Relaxed point defects in CuKLa2Mo4O16 (P1)

Each is one defect in a periodic cell, named by the atoms that it adds and removes. Nearby atoms may have rearranged, and its site needn't be the most stable one. Unless it was free, the lattice is the bulk crystal's, which may come from another functional.

O in place of one K atom (Cu3K2La6Mo12O49, charge -1), loosely relaxed in r2SCAN:
72
Lattice="-3.8564 -5.8604 7.6972 -3.888 5.8783 7.6955 -7.587 0.0207 -7.6177" pbc="T T T"
O -8.663 -2.154 -3.526
O -9.455 -1.102 -2.838
O -7.217 1.937 -2.177
La -9.44 2.982 -1.917
Mo -9.471 -2.727 -1.771
O -7.364 -1.137 -1.245
O -9.183 0.944 -0.362
O -9.89 -2.022 -0.211
Cu -3.271 0.6 -0.162
Cu -11.198 0.885 -0.062
Mo -7.718 -0.019 0.076
Mo -11.342 5.83 0.08
O -6.316 1.019 0.355
O -9.872 -4.93 0.451
O -5.401 -1.975 0.481
O -9.195 3.896 0.454
O -11.743 4.785 1.437
O -8.026 -1.006 1.509
O -3.366 1.892 1.454
O -7.217 -3.886 1.565
O -11.021 2.004 1.608
Mo -5.741 -2.92 1.926
La -5.752 2.927 1.903
Mo -9.541 2.996 1.933
La -9.586 -2.98 2.058
O -8.078 2.03 2.204
O -11.866 -3.91 2.259
O -3.401 -1.066 2.55
O -10.978 -0.975 2.556
O -5.278 0.983 3.327
O -6.033 -2.03 3.438
O -12.881 1.048 3.392
O -9.74 3.943 3.4
O -9.002 -4.828 3.556
K -7.704 0.022 3.929
Mo -3.867 0.044 3.865
Mo -11.484 0.079 3.88
O -2.63 1.276 4.158
O -6.241 -4.792 4.291
O -10.129 1.158 4.287
O -5.453 3.817 4.292
O -9.207 -2.135 4.413
O -11.891 -0.889 5.312
O -4.402 -0.787 5.348
O -7.976 4.87 5.31
O -3.326 -3.61 5.35
O -7.324 2.081 5.555
La -5.722 -2.835 5.804
Mo -5.847 3.022 5.823
La -9.631 3.086 5.757
Mo -9.555 -3.086 5.864
O -11.973 2.045 6.225
O -4.411 2.028 6.204
O -8.054 -4.013 6.261
O -3.414 4.823 6.265
O -7.335 -1.04 6.36
O -5.124 -4.881 7.252
O -9.895 -2.07 7.266
O -9.279 0.938 7.287
O -6.126 4.051 7.253
Cu -11.383 0.768 7.646
Mo -7.787 0.016 7.708
O -6.394 1.059 8.048
O -5.423 -2.042 8.161
O -8.092 -1.019 9.112
La -5.819 2.986 9.529
Mo -5.759 -3.007 9.594
O -8.167 1.998 9.87
O -11.056 -0.934 10.152
O -6.052 -2.013 11.035
Mo -11.497 0.023 11.578
K -7.696 0.039 11.568

O in place of one La atom (Cu3K3La5Mo12O49, charge -3), loosely relaxed in r2SCAN:
72
Lattice="-3.8564 -5.8604 7.6972 -3.888 5.8783 7.6955 -7.587 0.0207 -7.6177" pbc="T T T"
K -7.724 0.012 -3.895
O -9.436 -2.075 -3.368
O -7.332 2.059 -2.241
La -9.587 2.888 -1.855
Mo -9.741 -2.943 -1.779
O -7.25 -0.913 -1.381
O -9.837 -2.029 -0.252
O -9.124 0.977 -0.311
Mo -7.693 0.009 0.064
O -5.379 -1.986 0.377
O -6.362 1.093 0.452
O -9.211 3.762 0.473
O -9.701 -5.065 0.668
O -11.674 4.708 1.4
O -7.985 -1.028 1.482
O -11.062 1.845 1.542
O -7.201 -3.723 1.791
Mo -5.659 -2.791 1.915
Mo -9.622 2.845 1.924
La -5.767 3.008 1.914
O -11.895 -3.668 2.119
La -9.55 -2.902 2.051
O -3.225 -0.854 2.264
O -8.14 1.969 2.326
O -7.288 4.853 2.434
O -11.063 -1.076 2.771
O -5.648 -1.611 3.201
O -5.13 1.049 3.331
O -10.004 3.773 3.393
O -9.138 -4.857 3.478
O -12.891 1.029 3.473
Mo -3.854 -0.11 3.724
Mo -7.748 5.854 3.845
K -7.601 -0.071 3.984
Mo -11.53 0.04 4.05
O -2.549 0.976 4.221
O -6.369 -4.898 4.281
O -9.159 -2.124 4.422
O -10.101 1.037 4.378
O -5.452 3.691 4.358
O -8.105 4.779 5.207
O -4.241 -0.933 5.386
O -4.163 -2.363 5.471
O -11.98 -0.884 5.481
O -7.353 1.989 5.567
La -9.653 3.021 5.797
O -3.006 -4.483 5.894
Mo -9.618 -3.045 5.861
Mo -5.822 2.844 5.875
O -8.347 -4.208 6.199
O -11.927 2.216 6.156
O -4.402 1.788 6.267
O -3.473 4.631 6.28
O -7.543 -0.862 6.501
Cu -6.754 -4.557 7.068
O -6.1 3.88 7.248
O -9.894 -2.072 7.309
O -5.033 -5.032 7.438
O -9.455 1.073 7.431
Mo -15.059 -0.078 7.739
Cu -4.485 0.315 7.688
Mo -7.927 0.169 7.811
Cu -11.655 1.01 7.776
O -6.462 1.201 8.067
O -5.27 -1.309 8.403
O -7.124 -3.466 8.939
O -8.204 -0.87 9.228
Mo -5.691 -2.581 9.544
La -5.755 2.961 9.612
O -8.121 2.081 9.916
O -6.129 -2.011 11.177
K -7.838 0.064 11.654

O in place of one La atom (Cu3K3La5Mo12O49, charge -2, atomic moments summing to 1 μB), loosely relaxed in r2SCAN:
72
Lattice="-3.8564 -5.8604 7.6972 -3.888 5.8783 7.6955 -7.587 0.0207 -7.6177" pbc="T T T"
K -7.707 0.034 -3.881
Mo -3.828 0.047 -3.723
O -9.25 -2.177 -3.332
O -7.352 2.077 -2.205
La -9.624 2.875 -1.856
Mo -9.666 -2.972 -1.75
O -7.275 -0.895 -1.374
O -9.897 -2.024 -0.259
O -9.129 1.022 -0.287
Mo -7.706 0.033 0.068
O -5.398 -2.011 0.387
O -6.373 1.106 0.469
O -9.176 3.845 0.471
O -9.625 -5.079 0.655
O -11.661 4.771 1.391
O -7.992 -1.024 1.476
O -11.015 1.975 1.642
O -7.148 -3.712 1.945
Mo -9.574 2.958 1.948
La -5.781 3.013 1.911
La -9.529 -2.888 2.031
Mo -5.627 -2.765 1.954
O -11.861 -3.712 2.131
O -3.189 -0.921 2.326
O -8.088 2.075 2.358
O -11.06 -1.06 2.656
O -5.619 -1.559 3.229
O -5.094 1.065 3.275
O -12.918 0.963 3.429
O -9.914 3.902 3.41
O -9.091 -4.801 3.567
Mo -3.877 -0.124 3.723
K -7.629 -0.03 3.947
Mo -11.531 0.004 3.972
O -2.557 0.918 4.251
O -9.27 -2.02 4.412
O -10.16 1.057 4.38
O -5.519 3.682 4.382
O -6.369 -4.856 4.67
O -8.142 4.796 5.254
O -4.098 -2.377 5.375
O -12.003 -0.964 5.373
O -4.238 -0.929 5.44
O -7.43 1.983 5.616
La -9.71 3.023 5.806
Mo -9.696 -2.919 5.875
Mo -5.886 2.826 5.884
O -4.482 1.723 6.205
O -8.392 -4.023 6.251
O -3.483 4.637 6.291
O -11.895 2.185 6.373
O -7.594 -0.884 6.464
Cu -6.607 -4.374 6.721
Cu -4.793 -0.007 7.175
O -10.009 -1.963 7.335
O -6.096 3.849 7.278
O -4.974 -4.964 7.407
O -9.506 1.022 7.496
Mo -15.023 -0.049 7.73
Mo -7.953 0.132 7.8
Cu -11.564 0.814 7.859
O -6.451 1.118 8.055
O -5.321 -1.455 8.323
O -7.075 -3.634 8.791
O -8.168 -0.934 9.2
Mo -5.712 -2.713 9.483
La -5.713 2.92 9.614
O -8.096 2.093 9.942
O -11.019 -0.83 10.226
O -6.225 -2.143 11.09
K -7.868 0.038 11.639
O -6.829 1.371 13.543

O in place of one La atom (Cu3K3La5Mo12O49, charge -4, atomic moments summing to 0.9 μB), loosely relaxed in r2SCAN:
72
Lattice="-3.8564 -5.8604 7.6972 -3.888 5.8783 7.6955 -7.587 0.0207 -7.6177" pbc="T T T"
K -7.789 0.006 -3.899
O -9.355 -2.133 -3.365
O -7.329 2.034 -2.216
La -9.632 2.815 -1.917
Mo -9.741 -2.928 -1.765
O -7.267 -0.933 -1.386
O -9.155 0.94 -0.311
O -9.787 -2.027 -0.213
Mo -7.725 -0.024 0.062
O -5.379 -1.997 0.37
O -6.397 1.066 0.434
O -9.22 3.759 0.45
O -9.697 -5.066 0.649
O -11.652 4.695 1.387
O -7.957 -1.053 1.507
O -11.064 1.866 1.565
O -7.186 -3.718 1.834
Mo -5.663 -2.757 1.928
Mo -9.635 2.868 1.915
La -9.55 -2.91 2.044
La -5.772 2.932 1.962
O -11.884 -3.666 2.144
O -3.117 -0.827 2.257
O -8.159 1.974 2.317
O -7.276 4.858 2.462
O -11.026 -1.044 2.698
O -5.618 -1.557 3.206
O -5.221 1.118 3.369
O -9.99 3.805 3.389
O -9.161 -4.872 3.499
O -12.909 1.012 3.474
Mo -3.88 -0.099 3.68
Mo -7.762 5.848 3.866
K -7.617 -0.066 3.983
Mo -11.532 0.027 4.006
O -2.562 1.1 4.201
O -6.392 -4.894 4.312
O -9.177 -2.131 4.426
O -10.122 1.049 4.35
O -5.454 3.736 4.383
O -8.111 4.768 5.229
O -11.939 -0.916 5.437
O -4.093 -2.224 5.527
O -4.08 -0.793 5.511
O -7.378 1.991 5.567
La -9.687 3.002 5.778
O -3.018 -4.459 5.862
Mo -9.624 -3.054 5.874
Mo -5.846 2.858 5.869
O -8.332 -4.2 6.219
O -11.921 2.209 6.226
O -4.411 1.849 6.305
O -3.469 4.652 6.261
O -7.535 -0.898 6.484
Cu -6.757 -4.518 7.088
O -9.882 -2.084 7.323
O -6.131 3.87 7.265
Cu -4.506 0.201 7.421
O -9.459 1.039 7.438
O -5.037 -5.034 7.451
Mo -15.054 -0.081 7.732
Mo -7.931 0.12 7.807
Cu -11.593 0.994 7.81
O -6.467 1.14 8.084
O -5.301 -1.388 8.362
O -7.148 -3.514 8.948
O -8.202 -0.914 9.225
Mo -5.711 -2.617 9.539
La -5.754 2.962 9.611
O -8.122 2.119 9.936
O -6.106 -1.933 11.132
K -7.859 0.07 11.636

O in place of one Cu atom (Cu2K3La6Mo12O49, charge -1), loosely relaxed in r2SCAN:
72
Lattice="-3.8564 -5.8604 7.6972 -3.888 5.8783 7.6955 -7.587 0.0207 -7.6177" pbc="T T T"
K -7.65 -0.012 -3.766
O -9.125 -2.195 -3.232
O -4.155 -0.911 -2.323
O -7.217 1.951 -2.072
Mo -9.587 -3.023 -1.764
La -9.48 3.015 -1.82
O -7.203 -0.994 -1.32
O -9.889 -1.986 -0.362
O -9.113 0.964 -0.315
Cu -11.157 0.655 0.037
Cu -3.632 0.703 -0.038
Mo -7.616 0.026 0.057
O -10.245 -4.759 0.444
O -5.348 -1.916 0.521
O -6.205 1.036 0.451
O -9.239 3.903 0.532
O -7.96 -1.026 1.439
O -11.835 4.822 1.511
O -3.412 1.913 1.559
O -11.011 1.979 1.62
O -7.13 -3.766 1.772
La -9.518 -2.923 1.951
Mo -5.664 -2.835 2.001
Mo -9.553 2.969 1.984
La -5.755 2.985 1.95
O -8.071 2.03 2.244
O -11.9 -3.784 2.35
O -10.869 -0.853 2.451
O -3.333 -0.995 2.565
O -7.21 4.862 2.603
O -12.907 0.918 3.346
O -9.063 -4.845 3.476
O -5.905 -1.89 3.496
O -5.243 1.056 3.485
O -9.833 3.875 3.482
Mo -7.642 -5.808 3.929
Mo -11.462 0.033 3.872
K -7.727 0.021 3.893
Mo -3.844 0.044 3.91
O -6.276 -4.746 4.319
O -9.201 -2.123 4.34
O -2.466 1.105 4.273
O -10.167 1.149 4.384
O -5.377 3.786 4.371
O -11.764 -1.194 5.115
O -4.176 -0.905 5.369
O -3.574 -3.797 5.502
O -7.215 2.025 5.519
La -5.762 -2.84 5.824
Mo -9.584 -2.966 5.851
Mo -5.709 2.891 5.853
La -9.476 3.023 5.894
O -12.478 1.172 5.952
O -8.117 -3.941 6.215
O -4.253 1.906 6.23
O -7.3 -1.012 6.316
O -3.502 4.824 6.316
O -11.747 2.217 6.681
O -5.434 -4.973 7.324
O -9.859 -1.986 7.282
O -6.048 3.868 7.29
O -8.984 1.067 7.377
Mo -7.644 -0.001 7.739
Mo -3.981 5.826 7.702
O -6.209 0.992 8.095
O -5.474 -1.994 8.181
O -8.044 -1.035 9.132
Mo -5.814 -2.942 9.634
La -5.8 2.907 9.617
O -8.089 2.065 9.953
O -6.159 -2.021 11.095
K -7.757 0.029 11.576

O in place of one Mo atom (Cu3K3La6Mo11O49, charge -4), loosely relaxed in r2SCAN:
72
Lattice="-3.8564 -5.8604 7.6972 -3.888 5.8783 7.6955 -7.587 0.0207 -7.6177" pbc="T T T"
K -7.739 -0.057 -3.779
O -9.399 -2.006 -3.294
O -7.292 1.997 -2.112
La -9.552 2.922 -1.89
Mo -9.525 -2.942 -1.793
O -7.176 -1.101 -1.324
O -9.687 -2.061 -0.276
O -8.899 0.935 -0.239
Mo -0.173 -0.072 -0.014
Mo -7.516 -0.109 0.116
Cu -3.661 0.719 0.068
O -4.989 -2.396 0.153
O -6.056 0.852 0.497
O -9.402 3.681 0.474
O -10.284 -4.886 0.556
O -10.998 1.54 1.4
O -11.988 4.729 1.422
O -4.824 -2.694 1.524
O -7.895 -1.122 1.512
O -3.468 2.108 1.543
Mo -9.663 2.646 1.866
La -5.817 3.024 1.945
O -7.77 -4.376 1.975
La -9.554 -3.021 2.066
O -8.042 1.976 2.259
O -12.026 -3.849 2.401
O -3.254 -0.662 2.487
O -11.203 -1.08 2.583
O -10.165 3.613 3.254
O -12.936 1.147 3.389
Mo -7.682 -5.583 3.644
O -5.21 1.172 3.626
O -9.256 -4.607 3.91
O -5.292 -1.561 3.932
K -7.569 -0.052 3.894
Mo -11.574 0.078 3.857
Mo -4.034 -0.106 4.024
O -10.09 1.03 4.147
O -5.412 3.882 4.253
O -6.305 -4.753 4.364
O -9.254 -1.981 4.446
O -2.597 1.008 4.487
O -8.203 4.913 4.87
O -11.996 -0.874 5.274
O -7.247 2.077 5.477
O -3.446 -3.889 5.621
La -9.527 2.977 5.679
Mo -9.555 -3.074 5.803
La -5.63 -2.706 5.842
Mo -5.78 3.055 5.769
O -4.048 -0.711 5.87
O -11.943 1.977 6.047
O -8.033 -3.901 6.289
O -4.316 2.197 6.278
O -3.547 4.892 6.252
O -7.246 -0.952 6.39
O -9.245 0.847 7.003
O -6.181 4.119 7.122
O -9.888 -2.147 7.274
O -5.464 -4.897 7.367
Cu -3.778 0.401 7.433
Mo -7.719 0.135 7.702
O -6.267 1.135 7.943
O -5.397 -1.938 8.219
Cu -10.549 1.054 8.289
O -8.018 -0.941 9.083
O -8.251 1.78 9.466
La -6.221 3.103 9.542
Mo -5.834 -2.856 9.657
O -11.026 -0.938 10.102
O -6.212 -1.962 11.146
K -7.802 0.14 11.518

O in place of one Mo atom (Cu3K3La6Mo11O49, charge -6), loosely relaxed in r2SCAN:
72
Lattice="-3.8564 -5.8604 7.6972 -3.888 5.8783 7.6955 -7.587 0.0207 -7.6177" pbc="T T T"
K -7.806 -0.087 -3.809
O -9.126 -2.086 -3.017
O -7.286 1.964 -2.11
La -9.537 2.932 -1.853
Mo -9.473 -3.086 -1.665
O -7.1 -1.089 -1.211
O -9.029 0.868 -0.279
O -9.644 -2.136 -0.178
O -4.689 -2.31 -0.094
Cu -3.851 0.544 -0.087
Mo -7.61 -0.087 0.167
O -6.279 1.032 0.51
O -9.446 3.663 0.504
O -10.317 -4.905 0.598
O -4.453 -1.091 0.704
O -12.089 4.702 1.344
O -11.021 1.509 1.475
O -3.468 1.961 1.53
O -7.943 -1.074 1.596
Mo -9.722 2.646 1.913
La -5.798 3.018 1.917
O -7.755 -4.314 1.964
La -9.617 -3.031 2.1
O -8.111 1.978 2.301
O -12.083 -3.875 2.429
O -11.189 -1.105 2.575
O -3.098 -0.834 2.906
O -10.202 3.655 3.281
O -12.923 1.034 3.514
Mo -7.678 -5.568 3.598
O -5.209 1.206 3.759
O -9.279 -4.641 3.875
Mo -11.549 0.01 3.897
O -5.364 -1.521 4.004
K -7.591 -0.052 3.988
O -10.089 1.018 4.148
O -5.327 3.862 4.143
Mo -4.03 -0.103 4.222
O -6.325 -4.723 4.354
O -9.252 -2.009 4.454
O -2.583 1.04 4.556
O -8.198 4.924 4.797
O -11.91 -0.992 5.308
O -7.286 2.141 5.334
O -3.473 -3.866 5.609
La -9.57 2.966 5.63
Mo -5.722 2.957 5.604
Mo -9.59 -3.052 5.846
La -5.707 -2.693 5.889
O -4.042 -0.725 5.988
O -11.91 1.783 6.229
O -4.248 2.171 6.234
O -8.076 -3.893 6.35
O -7.261 -0.969 6.504
O -6.052 4.119 6.866
O -9.186 0.86 7.009
O -5.443 -4.914 7.29
O -9.972 -2.096 7.274
Cu -3.937 0.418 7.55
Mo -4.075 5.78 7.643
O -6.172 1.112 7.76
Mo -7.719 0.168 7.898
O -5.363 -2.011 8.242
Cu -10.524 1.127 8.271
O -7.919 -1.198 9.104
La -6.756 3.221 9.141
O -8.072 1.416 9.361
Mo -5.904 -2.906 9.659
O -11 -0.912 10.051
O -6.217 -2.017 11.171
K -7.795 0.129 11.524
O -7.3 -0.942 13.919

O in place of one Mo atom (Cu3K3La6Mo11O49, charge -7, atomic moments summing to 0.9 μB), loosely relaxed in r2SCAN:
72
Lattice="-3.8564 -5.8604 7.6972 -3.888 5.8783 7.6955 -7.587 0.0207 -7.6177" pbc="T T T"
O -7.951 -0.869 -5.974
O -5.05 0.42 -3.773
K -7.562 0.04 -3.62
O -9.027 -2.088 -3.216
Cu -3.974 0.205 -2.172
O -7.354 2.138 -2.038
La -9.699 3 -1.851
Mo -9.452 -3.041 -1.793
O -7.282 -1.097 -1.194
O -9.837 -2.045 -0.395
O -9.15 0.928 -0.423
Mo -7.734 0.002 0.124
Cu -11.432 1.502 0.149
O -10.13 -4.903 0.443
O -6.274 0.952 0.398
O -9.729 3.956 0.385
O -5.61 -2.331 0.71
O -3.375 2.018 1.538
O -8.162 -0.967 1.551
O -7.415 -3.887 1.75
O -10.884 2.152 1.829
La -5.81 2.937 1.808
La -9.63 -2.901 1.936
O -7.696 4.33 1.918
Mo -9.231 3.26 2.039
O -8.118 1.836 2.057
Mo -5.779 -3.159 2.342
O -11.925 -3.823 2.368
O -3.29 -0.991 2.564
O -11.106 -0.929 2.552
O -5.244 0.985 3.32
O -5.934 -1.767 3.441
O -12.822 1.101 3.665
O -9.75 3.714 3.674
O -5.934 -4.291 3.919
O -9.308 -4.048 3.879
Mo -3.853 0.032 3.873
Mo -11.431 0.043 4.004
K -7.633 0.131 3.953
O -5.517 3.669 4.122
O -2.45 1.077 4.204
O -9.412 -1.67 4.444
O -10.059 1.033 4.511
O -4.179 -0.991 5.282
O -3.376 -3.871 5.425
O -11.951 -0.951 5.365
La -5.696 -2.97 5.737
Mo -9.591 -2.936 5.669
Mo -5.946 3.164 5.801
O -7.608 4.282 5.845
O -7.232 1.767 5.997
O -4.323 1.987 6.003
O -8.031 -3.842 6.082
La -9.419 2.953 6.091
O -7.156 -1.015 6.314
O -11.935 1.833 6.388
O -9.782 -2.097 7.243
O -5.164 -4.948 7.293
O -9.187 0.826 7.445
O -5.523 3.917 7.454
Mo -7.539 0.077 7.656
Mo -3.895 5.657 7.703
Cu -11.151 0.746 7.956
O -5.341 -2.05 8.122
O -6.089 0.92 8.272
O -7.93 -1.036 8.995
Mo -5.789 -2.91 9.596
La -5.64 2.995 9.673
O -7.947 2.108 9.885
O -6.122 -1.955 11.06
K -7.793 0.015 11.439
O -7.355 -0.924 13.782

K in place of one O atom (Cu3K4La6Mo12O47, charge +1), loosely relaxed in r2SCAN:
72
Lattice="-3.8564 -5.8604 7.6972 -3.888 5.8783 7.6955 -7.587 0.0207 -7.6177" pbc="T T T"
K -7.657 0.013 -3.765
O -9.255 -2.05 -3.337
O -7.317 2.038 -2.166
La -9.525 3.03 -1.867
Mo -9.545 -2.937 -1.838
O -7.252 -1.023 -1.356
O -9.832 -1.936 -0.418
K -4.157 0.16 -0.429
O -9.244 0.927 -0.382
Cu -11.275 0.68 -0.119
Mo -7.777 -0.032 0.02
O -9.971 -4.863 0.411
O -5.418 -2.026 0.41
O -6.45 1.058 0.429
O -9.321 3.875 0.471
O -8.035 -1.068 1.437
Cu -2.083 0.192 1.389
O -11.782 4.811 1.423
O -11.104 1.867 1.529
O -3.366 2.127 1.503
O -7.214 -3.89 1.634
Mo -5.74 -2.896 1.908
Mo -9.665 2.902 1.908
La -5.81 3.014 1.875
La -9.617 -2.867 1.95
O -11.971 -3.792 2.255
O -8.146 2.076 2.253
O -3.305 -0.876 2.382
O -11.131 -1.032 2.584
O -9.141 -4.865 3.349
O -5.908 -1.916 3.378
O -5.241 1.056 3.407
O -10.029 3.803 3.376
O -12.959 1.089 3.513
K -7.696 0.019 3.842
Mo -11.567 0.05 3.922
Mo -3.869 0.054 3.853
O -10.153 1.067 4.248
O -9.104 -2.155 4.281
O -2.53 1.118 4.264
O -5.53 3.8 4.293
O -6.446 -4.711 4.394
O -8.158 4.806 5.015
O -4.233 -0.918 5.291
O -11.935 -0.855 5.385
O -3.478 -3.846 5.532
O -7.339 2.004 5.534
La -9.643 2.922 5.737
Mo -9.708 -2.856 5.79
La -5.706 -2.787 5.796
Mo -5.844 2.923 5.797
O -11.966 1.958 6.218
O -4.376 1.957 6.151
O -3.508 4.863 6.219
O -7.312 -1.043 6.292
O -6.142 3.934 7.223
O -5.255 -4.859 7.342
O -9.789 -1.949 7.307
O -9.25 0.932 7.314
Mo -15.255 0.015 7.715
Mo -7.757 -0.012 7.671
Cu -11.296 0.759 7.696
O -6.38 1.053 8.021
O -5.367 -1.846 8.113
O -7.995 -1.022 9.103
Mo -5.78 -2.745 9.577
La -5.814 2.861 9.579
O -8.161 2.041 9.894
O -11.023 -0.822 10.004
O -6.081 -1.895 11.104
Mo -11.585 0.079 11.42
K -7.851 0.045 11.542

K in place of one O atom (Cu3K4La6Mo12O47, charge +3), loosely relaxed in r2SCAN:
72
Lattice="-3.8564 -5.8604 7.6972 -3.888 5.8783 7.6955 -7.587 0.0207 -7.6177" pbc="T T T"
K -7.702 0.026 -3.807
O -9.242 -2.105 -3.342
O -7.397 2.084 -2.127
Mo -9.541 -2.988 -1.852
La -9.812 2.935 -1.774
O -7.22 -1.01 -1.373
K -4.321 0.339 -0.65
O -9.785 -1.964 -0.437
O -9.283 0.855 -0.371
Cu -11.343 0.414 -0.132
Mo -7.812 -0.094 0.034
O -10.037 -4.832 0.379
O -5.377 -1.99 0.391
O -9.214 3.813 0.437
O -6.539 1.013 0.508
Cu -2.338 0.297 1.285
O -11.098 1.853 1.442
O -11.715 4.773 1.367
O -8.013 -1.158 1.455
O -7.138 -3.856 1.734
O -3.289 2.262 1.654
La -9.545 -2.959 1.87
Mo -5.677 -2.805 1.921
Mo -9.677 2.878 1.879
La -5.815 2.956 1.969
O -11.93 -3.677 2.283
O -8.185 2.061 2.336
O -3.269 -0.87 2.407
O -11.06 -0.957 2.474
O -9.157 -4.959 3.227
O -5.759 -1.826 3.417
O -10.126 3.735 3.357
O -12.954 1.04 3.48
O -5.258 1.032 3.453
Mo -11.614 -0.019 3.835
K -7.715 -0.043 3.842
Mo -3.888 0.024 3.889
O -10.24 0.978 4.2
O -2.568 1.127 4.258
O -5.487 3.744 4.337
O -9.122 -2.354 4.358
O -6.591 -4.644 4.523
O -8.173 4.775 4.913
O -4.167 -0.856 5.419
O -3.497 -3.864 5.523
O -11.55 -1.046 5.516
O -7.389 1.999 5.519
Mo -10.24 -2.374 5.696
La -9.655 2.939 5.695
La -5.644 -2.726 5.827
Mo -5.896 2.902 5.836
O -11.976 1.866 6.174
O -4.43 1.943 6.239
O -3.532 4.915 6.202
O -7.246 -1.011 6.288
O -9.431 -2.438 7.235
O -9.258 0.828 7.244
O -6.2 3.982 7.203
O -5.337 -4.829 7.402
Mo -7.71 0.005 7.665
Cu -11.221 0.968 7.753
O -6.371 1.122 8.003
O -5.299 -1.741 8.154
O -7.959 -1.014 9.084
La -5.78 2.923 9.527
Mo -5.702 -2.596 9.648
O -8.134 2.088 9.874
O -10.849 -0.787 9.998
O -5.812 -1.704 11.236
Mo -11.565 0.085 11.367
K -7.933 0.06 11.511
Mo -7.732 0.019 15.329

K in place of one O atom (Cu3K4La6Mo12O47, charge -1), loosely relaxed in r2SCAN:
72
Lattice="-3.8564 -5.8604 7.6972 -3.888 5.8783 7.6955 -7.587 0.0207 -7.6177" pbc="T T T"
Mo -3.852 0.023 -3.781
K -7.652 0.064 -3.731
O -9.005 -2.201 -3.208
O -7.368 2.092 -1.995
La -9.512 2.976 -1.86
Mo -9.435 -3.14 -1.777
O -7.242 -1.016 -1.319
O -9.776 -2.1 -0.414
O -9.291 0.902 -0.305
Mo -7.761 0.006 0.037
K -3.826 -0.185 0.095
O -10.05 -4.844 0.39
O -5.481 -2.096 0.451
O -6.391 1.03 0.501
O -9.342 3.872 0.53
O -3.418 2.16 1.338
O -8.047 -1.063 1.426
O -11.893 4.888 1.486
O -7.189 -4.014 1.632
O -11.089 1.926 1.659
Mo -5.721 -3.063 1.901
La -5.865 3.065 1.897
La -9.555 -2.948 1.979
Mo -9.62 2.931 1.983
O -11.877 -3.805 2.225
O -8.11 2.066 2.291
O -11.07 -0.966 2.359
O -7.262 4.925 2.531
O -3.336 -1.057 2.571
O -5.204 1.046 3.333
O -5.953 -2.094 3.37
O -9.937 3.88 3.439
O -9.109 -4.876 3.478
O -12.928 1.037 3.558
Mo -11.464 0.032 3.771
K -7.63 -0.025 3.831
Mo -3.837 0.057 3.864
O -10.085 1.091 4.212
O -2.457 1.111 4.172
O -9.194 -2.124 4.265
O -5.509 3.79 4.324
O -6.376 -4.759 4.406
O -11.723 -1.033 5.169
O -4.243 -0.871 5.321
O -8.148 4.858 5.3
O -3.423 -3.881 5.432
O -7.255 1.952 5.548
La -5.611 -2.801 5.76
La -9.629 2.932 5.772
Mo -5.761 2.866 5.813
Mo -9.849 -2.549 5.875
O -4.275 1.895 6.082
O -7.302 -0.938 6.331
O -3.526 4.81 6.286
O -11.858 1.741 6.351
Cu -8.057 -3.38 7.245
O -5.249 -4.857 7.254
Cu -11.076 0.162 7.313
O -9.054 1.102 7.34
O -6.036 3.782 7.305
O -10.331 -1.645 7.439
Mo -7.588 0.13 7.714
Cu -3.907 0.638 7.676
Mo -3.899 5.85 7.679
O -5.329 -1.917 8.065
O -6.04 0.989 8.091
O -8.011 -0.982 9.031
Mo -5.736 -2.84 9.526
La -5.763 2.902 9.686
O -8.078 1.917 9.822
O -6.08 -2.002 11.055
K -7.797 -0.033 11.55

K in place of one O atom (Cu3K4La6Mo12O47, charge +2, atomic moments summing to 0.9 μB), loosely relaxed in r2SCAN:
72
Lattice="-3.8564 -5.8604 7.6972 -3.888 5.8783 7.6955 -7.587 0.0207 -7.6177" pbc="T T T"
K -7.694 0.055 -3.783
O -9.253 -2.059 -3.316
O -7.444 2.144 -2.134
Mo -9.549 -2.983 -1.851
La -9.733 2.95 -1.802
O -7.204 -1.017 -1.383
K -4.314 0.302 -0.66
O -9.793 -1.958 -0.437
O -9.265 0.849 -0.358
Cu -11.316 0.407 -0.153
Mo -7.792 -0.106 0.026
O -10.045 -4.828 0.388
O -5.374 -2.005 0.385
O -6.515 0.988 0.515
O -9.253 3.782 0.457
Cu -2.337 0.277 1.289
O -7.989 -1.178 1.443
O -11.746 4.792 1.376
O -11.121 1.814 1.456
O -3.303 2.25 1.616
O -7.135 -3.861 1.743
La -9.572 -2.936 1.894
Mo -5.679 -2.804 1.918
Mo -9.689 2.834 1.894
La -5.815 2.954 1.96
O -11.959 -3.702 2.267
O -8.158 2.074 2.34
O -3.282 -0.883 2.407
O -11.035 -1.013 2.497
O -9.16 -4.971 3.208
O -10.143 3.752 3.325
O -5.761 -1.82 3.417
O -5.261 1.026 3.451
O -12.995 1.117 3.578
Mo -11.633 0.001 3.822
K -7.738 -0.037 3.829
Mo -3.895 0.015 3.889
O -10.214 1.045 4.163
O -9.064 -2.37 4.333
O -2.576 1.118 4.254
O -5.491 3.747 4.343
O -6.602 -4.657 4.526
O -8.184 4.76 4.887
O -4.187 -0.849 5.429
O -3.521 -3.842 5.533
O -11.501 -1.003 5.469
O -7.365 1.982 5.535
La -9.664 2.88 5.648
Mo -10.176 -2.337 5.695
La -5.67 -2.728 5.822
Mo -5.873 2.896 5.845
O -11.974 1.9 6.208
O -4.397 1.953 6.239
O -3.511 4.919 6.212
O -7.267 -1.001 6.285
O -6.188 3.974 7.211
O -9.444 -2.458 7.286
O -9.25 0.848 7.276
O -5.35 -4.838 7.386
Mo -7.706 0.015 7.673
Cu -11.226 0.961 7.76
O -6.359 1.124 8.012
O -5.307 -1.747 8.124
O -7.95 -1.003 9.092
Mo -5.716 -2.606 9.621
La -5.765 2.899 9.57
O -8.136 2.089 9.884
O -10.844 -0.778 9.979
O -5.874 -1.715 11.188
Mo -11.57 0.077 11.353
K -7.935 0.066 11.527
Mo -7.738 0.022 15.331
